Relaxed structures: InP/ZnSe on In0.75Ga0.25P(110)

Each layer is strained to the substrate's lattice, and an alloy is one quasirandom cell.

Bulk ZnSe, strained in its (110) plane (ZnSe), relaxed in r2SCAN+rVV10:
{"group": "Imm2", "cell": {"a": 3.929, "b": 4.082, "c": 5.773}, "sites": [["Se", "2b", 0, 0.5, 0.4967], ["Zn", "2a", 0, 0, 0.2533]]}

A superlattice of the two layers (8 In, 8 P, 8 Se and 8 Zn atoms), relaxed in r2SCAN:
32
Lattice="4.0821 0 0 0 5.773 0 0 0 32.5951" pbc="T T T"
P 2.041 4.26 0.997
In 0 5.714 1.136
In 2.041 2.917 3.146
P 0 1.433 3.176
In 0 0.023 5.284
P 2.041 4.315 5.268
P 0 1.433 7.39
In 2.041 2.912 7.381
In 0 0.025 9.5
P 2.041 4.32 9.49
P 0 1.428 11.612
In 2.041 2.909 11.596
In 0 0.03 13.734
P 2.041 4.319 13.705
In 2.041 2.828 15.744
P 0 1.373 15.883
Zn 0 0.045 17.794
Se 2.041 4.39 17.904
Se 0 1.46 19.819
Zn 2.041 2.861 19.838
Se 2.041 4.347 21.794
Zn 0 5.753 21.783
Se 0 1.457 23.753
Zn 2.041 2.864 23.759
Se 2.041 4.344 25.724
Zn 0 5.751 25.718
Se 0 1.46 27.682
Zn 2.041 2.867 27.692
Zn 0 5.747 29.639
Se 2.041 4.347 29.657
Se 0 1.503 31.572
Zn 2.041 2.932 31.681
